Relaxed structures from a DFT study of the etch step (*NH)2(*O)SiF + HF(g) → (*NH)2SiF2 + *OH (HF breaking the Si-O back bond) on amorphous Si2N2O with 1.7 NH2, 3.4 OH and 3.4 NH per nm²

They can include metastable forms, forms that only their symmetry keeps from distorting, and reference structures, such as a clean host or a free molecule. Many lattices were held, and may come from another functional. Learned potentials proposed many of the starting structures, and made any amorphous part.

A slab (2 F, 24 H, 38 N, 17 O and 35 Si atoms), relaxed in r2SCAN+rVV10 with the first 43 atoms held:
116
Lattice="10.922 0 0 0.0679 10.7905 0 0 0 25" pbc="T T F"
H 0.708 9.594 6
H 10.115 7.177 6.79
N 0.896 10.101 6.853
H 7.608 5.787 6.981
H 4.85 7.588 7.139
H 3.106 3.447 7.18
H 0.412 4.178 7.15
H 6.426 8.573 7.28
H 3.903 5.499 7.486
H 7.761 3.693 7.649
O 9.733 1.228 7.785
H 4.053 0.94 7.923
N 7.094 8.241 7.956
Si 10.594 10.637 7.956
N 2.712 3.195 8.079
Si 4.576 6.609 8.206
Si 7.427 6.565 8.23
Si 10.137 7.73 8.165
N 9.49 9.339 8.226
N 7.232 0.273 8.261
Si 1.631 9.395 8.302
H 3.095 9.39 8.338
N 7.762 3.068 8.436
Si 1.142 3.917 8.402
H 6.286 0.528 8.525
Si 8.35 1.5 8.583
N 0.922 7.84 8.628
Si 3.59 1.934 8.909
Si 7.85 9.495 8.861
N 6.018 6.035 9.082
N 8.939 6.819 9.06
N 0.775 10.541 9.269
N 3.588 7.161 9.469
O 0.424 2.97 9.571
N 1.164 5.246 9.554
Si 1.85 6.815 9.665
O 4.874 2.335 9.835
O 2.588 1.441 10.069
Si 8.107 3.356 10.133
N 8.503 1.684 10.304
N 9.365 4.446 10.44
Si 9.002 6.091 10.548
Si 0.161 4.258 10.594
Si 1.462 0.437 10.612
N 7.656 9.661 10.615
Si 6.161 5.458 10.72
N 6.69 3.825 10.953
Si 3.834 7.169 11.194
Si 7.771 0.54 11.256
Si 5.574 2.554 11.284
O 10.332 6.613 11.294
N 2.099 7.246 11.349
O 2.446 10.026 11.285
N 7.513 6.317 11.37
O 4.801 5.888 11.486
N 0.453 1.041 11.904
N 6.27 1.1 11.959
Si 1.802 8.763 12.073
N 0.135 9.101 12.095
O 4.383 8.375 12.152
O 4.59 3.303 12.282
N 0.386 4.023 12.343
Si 7.955 9.232 12.329
N 8.81 10.739 12.536
Si 10.399 7.641 12.558
Si 10.475 10.616 12.694
Si 0.836 2.429 12.882
Si 7.957 6.435 13.013
N 8.802 7.923 12.968
N 2.441 2.314 13.375
N 6.634 9.378 13.434
Si 5.914 0.219 13.462
Si 3.706 3.446 13.609
Si 10.67 5.068 13.704
N 8.917 5.168 13.727
N 0.318 6.717 13.712
N 2.31 8.631 13.731
Si 3.974 8.997 13.667
O 3.453 5.015 13.809
N 4.298 10.708 13.795
O 10.887 2.135 14.265
N 6.838 6.5 14.281
O 10.728 10.459 14.324
Si 3.244 1.199 14.448
H 3.053 5.418 14.61
O 6.599 1.072 14.686
Si 6.447 8.148 14.705
Si 1.355 7.62 14.754
N 4.358 2.484 14.894
O 6.714 3.792 14.904
Si 7.668 5.101 14.983
N 4.751 8.183 14.954
H 4.397 7.238 15.072
Si 0.334 0.875 15.242
N 0.303 4.528 15.243
Si 5.99 2.412 15.398
N 2.012 0.689 15.524
H 10.899 3.594 15.467
H 10.847 9.107 15.495
N 2.206 6.47 15.757
O 0.515 8.443 15.886
O 7.336 8.601 16.002
H 2.296 10.763 16.21
Si 1.255 5.218 16.44
H 2.795 6.935 16.445
N 8.171 5.319 16.59
H 7.607 7.873 16.575
H 9.541 0.851 16.656
O 10.496 0.977 16.666
H 9.078 5.724 16.783
N 6.315 2.227 17.065
F 2.221 4.151 17.102
H 7.986 4.56 17.235
H 6.329 1.279 17.417
H 5.822 2.82 17.72
F 0.382 5.726 17.668
